Relaxed structures from a DFT study of the reaction SiHCl3(g) → SiHCl2* + Cl* (dissociative adsorption) at the two atoms of one dimer (bare Si and bare Si) on otherwise Cl-covered Si(001)-2×1

They can include metastable forms and reference structures, such as a clean host or a free molecule. Learned potentials proposed many of the starting structures, and made any amorphous part.

A slab (Cl17H33Si113), relaxed in r2SCAN+rVV10 with the first 64 atoms held:
163
Lattice="15.3748 0 0 0 15.3748 0 0 0 27.5" pbc="T T F"
H 1.922 0.789 6
H 5.766 0.789 6
H 9.609 0.789 6
H 13.453 0.789 6
H 1.922 3.055 6
H 5.766 3.055 6
H 9.609 3.055 6
H 13.453 3.055 6
H 1.922 4.633 6
H 5.766 4.633 6
H 9.609 4.633 6
H 13.453 4.633 6
H 1.922 6.899 6
H 5.766 6.899 6
H 9.609 6.899 6
H 13.453 6.899 6
H 1.922 8.476 6
H 5.766 8.476 6
H 9.609 8.476 6
H 13.453 8.476 6
H 1.922 10.742 6
H 5.766 10.742 6
H 9.609 10.742 6
H 13.453 10.742 6
H 1.922 12.32 6
H 5.766 12.32 6
H 9.609 12.32 6
H 13.453 12.32 6
H 1.922 14.586 6
H 5.766 14.586 6
H 9.609 14.586 6
H 13.453 14.586 6
Si 1.922 1.922 6.968
Si 5.766 1.922 6.968
Si 9.609 1.922 6.968
Si 13.453 1.922 6.968
Si 1.922 5.766 6.968
Si 5.766 5.766 6.968
Si 9.609 5.766 6.968
Si 13.453 5.766 6.968
Si 1.922 9.609 6.968
Si 5.766 9.609 6.968
Si 9.609 9.609 6.968
Si 13.453 9.609 6.968
Si 1.922 13.453 6.968
Si 5.766 13.453 6.968
Si 9.609 13.453 6.968
Si 13.453 13.453 6.968
Si 0 1.922 8.327
Si 3.844 1.922 8.327
Si 7.687 1.922 8.327
Si 11.531 1.922 8.327
Si 0 5.766 8.327
Si 3.844 5.766 8.327
Si 7.687 5.766 8.327
Si 11.531 5.766 8.327
Si 0 9.609 8.327
Si 3.844 9.609 8.327
Si 7.687 9.609 8.327
Si 11.531 9.609 8.327
Si 0 13.453 8.327
Si 3.844 13.453 8.327
Si 7.687 13.453 8.327
Si 11.531 13.453 8.327
Si 3.877 0 9.685
Si 7.66 0 9.685
Si 11.562 0 9.685
Si 15.345 0 9.683
Si 3.874 3.844 9.686
Si 7.654 3.842 9.68
Si 11.562 3.842 9.683
Si 15.337 3.846 9.688
Si 3.874 7.687 9.684
Si 7.664 7.687 9.683
Si 11.566 7.687 9.684
Si 15.341 7.687 9.684
Si 3.874 11.531 9.685
Si 7.654 11.533 9.68
Si 11.564 11.533 9.681
Si 15.338 11.529 9.688
Si 1.923 0 10.963
Si 9.611 0.001 10.97
Si 1.919 3.844 10.963
Si 9.606 3.837 10.954
Si 1.921 7.687 10.962
Si 9.615 7.687 10.964
Si 1.92 11.53 10.963
Si 9.608 11.54 10.951
Si 5.77 0.001 11.121
Si 13.455 0 11.118
Si 5.768 3.844 11.12
Si 13.445 3.853 11.129
Si 5.77 7.687 11.113
Si 13.455 7.687 11.124
Si 5.768 11.53 11.119
Si 13.446 11.521 11.129
Si 1.923 1.922 12.286
Si 9.614 1.925 12.289
Si 1.918 5.766 12.286
Si 9.644 5.755 12.275
Si 1.919 9.608 12.286
Si 9.646 9.622 12.27
Si 1.923 13.452 12.286
Si 9.615 13.451 12.287
Si 5.771 1.924 12.52
Si 13.454 1.922 12.514
Si 5.77 5.772 12.516
Si 13.424 5.775 12.534
Si 5.769 9.602 12.514
Si 13.424 9.599 12.534
Si 5.769 13.451 12.518
Si 13.454 13.452 12.513
Si 7.8 5.749 13.749
Si 7.802 9.622 13.74
Si 0.093 1.922 13.766
Si 3.753 1.921 13.766
Si 7.786 1.926 13.775
Si 11.445 1.929 13.771
Si 0.083 5.766 13.762
Si 3.752 5.766 13.765
Si 11.414 5.856 13.806
Si 11.414 9.514 13.804
Si 0.083 9.608 13.762
Si 3.752 9.608 13.766
Si 11.444 13.446 13.77
Si 0.093 13.452 13.767
Si 3.753 13.453 13.766
Si 7.785 13.452 13.77
Si 8.695 7.688 14.728
Si 0.713 0 14.979
Si 3.132 0 14.979
Si 8.409 0 14.982
Si 10.828 0 14.979
Si 0.712 3.847 14.977
Si 3.132 3.844 14.976
Si 8.438 3.846 14.978
Si 10.856 3.877 14.962
Si 0.703 7.687 14.975
Si 3.122 7.687 14.974
Si 0.712 11.527 14.976
Si 3.131 11.53 14.976
Si 8.435 11.527 14.963
Si 10.853 11.495 14.955
Si 11.004 7.685 15.287
Cl 0.012 -0.001 16.916
Cl 3.838 0 16.915
Cl 0.02 3.843 16.918
Cl 3.843 3.848 16.912
Cl 7.73 3.89 16.92
Cl 11.543 3.87 16.911
Cl 3.829 7.686 16.918
Cl 7.476 7.686 16.898
Cl 15.359 7.686 16.907
Cl 0.017 11.53 16.917
Cl 3.842 11.527 16.913
Cl 7.717 11.479 16.91
Cl 11.529 11.501 16.914
Cl 7.707 15.369 16.921
Cl 11.527 15.372 16.918
H 9.776 9.253 17.755
Si 8.892 8.264 18.368
Cl 9.847 6.598 18.957
Cl 7.77 9.035 19.855

A slab (Cl17H33Si113), relaxed in r2SCAN+rVV10 with the first 64 atoms held:
163
Lattice="15.3748 0 0 0 15.3748 0 0 0 27.5" pbc="T T F"
H 1.922 0.789 6
H 5.766 0.789 6
H 9.609 0.789 6
H 13.453 0.789 6
H 1.922 3.055 6
H 5.766 3.055 6
H 9.609 3.055 6
H 13.453 3.055 6
H 1.922 4.633 6
H 5.766 4.633 6
H 9.609 4.633 6
H 13.453 4.633 6
H 1.922 6.899 6
H 5.766 6.899 6
H 9.609 6.899 6
H 13.453 6.899 6
H 1.922 8.476 6
H 5.766 8.476 6
H 9.609 8.476 6
H 13.453 8.476 6
H 1.922 10.742 6
H 5.766 10.742 6
H 9.609 10.742 6
H 13.453 10.742 6
H 1.922 12.32 6
H 5.766 12.32 6
H 9.609 12.32 6
H 13.453 12.32 6
H 1.922 14.586 6
H 5.766 14.586 6
H 9.609 14.586 6
H 13.453 14.586 6
Si 1.922 1.922 6.968
Si 5.766 1.922 6.968
Si 9.609 1.922 6.968
Si 13.453 1.922 6.968
Si 1.922 5.766 6.968
Si 5.766 5.766 6.968
Si 9.609 5.766 6.968
Si 13.453 5.766 6.968
Si 1.922 9.609 6.968
Si 5.766 9.609 6.968
Si 9.609 9.609 6.968
Si 13.453 9.609 6.968
Si 1.922 13.453 6.968
Si 5.766 13.453 6.968
Si 9.609 13.453 6.968
Si 13.453 13.453 6.968
Si 0 1.922 8.327
Si 3.844 1.922 8.327
Si 7.687 1.922 8.327
Si 11.531 1.922 8.327
Si 0 5.766 8.327
Si 3.844 5.766 8.327
Si 7.687 5.766 8.327
Si 11.531 5.766 8.327
Si 0 9.609 8.327
Si 3.844 9.609 8.327
Si 7.687 9.609 8.327
Si 11.531 9.609 8.327
Si 0 13.453 8.327
Si 3.844 13.453 8.327
Si 7.687 13.453 8.327
Si 11.531 13.453 8.327
Si 3.874 0 9.683
Si 7.656 0 9.685
Si 11.558 0 9.686
Si 15.342 0 9.685
Si 3.881 3.846 9.688
Si 7.655 3.842 9.681
Si 11.564 3.842 9.68
Si 15.345 3.844 9.685
Si 3.877 7.687 9.684
Si 7.653 7.688 9.683
Si 11.555 7.687 9.683
Si 15.345 7.688 9.684
Si 3.881 11.529 9.688
Si 7.656 11.533 9.682
Si 11.564 11.533 9.681
Si 15.345 11.531 9.686
Si 1.921 0 10.963
Si 9.607 -0.001 10.97
Si 1.924 3.845 10.963
Si 9.611 3.835 10.951
Si 1.923 7.688 10.962
Si 9.604 7.688 10.964
Si 1.924 11.531 10.963
Si 9.612 11.538 10.954
Si 5.764 0 11.118
Si 13.449 -0.001 11.121
Si 13.451 3.844 11.12
Si 5.773 3.854 11.129
Si 5.764 7.688 11.124
Si 13.449 7.688 11.112
Si 5.773 11.522 11.129
Si 13.451 11.531 11.12
Si 1.921 1.922 12.286
Si 9.603 1.924 12.287
Si 1.925 5.767 12.286
Si 9.572 5.752 12.27
Si 1.925 9.609 12.286
Si 9.574 9.62 12.275
Si 9.604 13.45 12.29
Si 1.921 13.453 12.286
Si 5.765 1.923 12.513
Si 13.449 1.923 12.518
Si 5.794 5.775 12.534
Si 13.45 5.773 12.514
Si 5.794 9.6 12.534
Si 13.448 9.603 12.516
Si 5.765 13.452 12.514
Si 13.448 13.451 12.52
Si 11.416 5.752 13.739
Si 11.418 9.626 13.748
Si 0.091 1.922 13.767
Si 3.751 1.923 13.766
Si 7.774 1.928 13.771
Si 11.433 1.923 13.77
Si 0.092 5.767 13.766
Si 3.761 5.767 13.761
Si 7.805 5.861 13.805
Si 7.804 9.519 13.806
Si 0.092 9.608 13.766
Si 3.761 9.609 13.762
Si 7.774 13.445 13.772
Si 11.432 13.448 13.775
Si 0.091 13.453 13.766
Si 3.751 13.452 13.766
Si 10.521 7.687 14.724
Si 0.712 0 14.979
Si 3.131 0 14.979
Si 8.391 0 14.979
Si 10.809 0 14.982
Si 0.713 3.845 14.976
Si 3.132 3.848 14.976
Si 10.784 3.848 14.963
Si 8.366 3.88 14.955
Si 0.724 7.688 14.976
Si 3.142 7.688 14.975
Si 0.712 11.531 14.976
Si 3.132 11.528 14.977
Si 8.363 11.497 14.962
Si 10.781 11.528 14.978
Si 8.214 7.69 15.288
Cl 0.007 0 16.916
Cl 3.832 0.001 16.916
Cl 7.693 0.002 16.918
Cl 11.512 0.006 16.92
Cl 0.003 3.848 16.913
Cl 3.828 3.844 16.916
Cl 7.69 3.874 16.914
Cl 11.503 3.896 16.91
Cl 0.02 7.688 16.921
Cl 3.862 7.688 16.907
Cl 11.747 7.689 16.897
Cl 0.001 11.527 16.912
Cl 3.825 11.532 16.917
Cl 7.677 11.503 16.912
Cl 11.488 11.485 16.92
H 9.451 6.123 17.765
Si 10.339 7.112 18.373
Cl 9.384 8.778 18.964
Cl 11.467 6.343 19.856
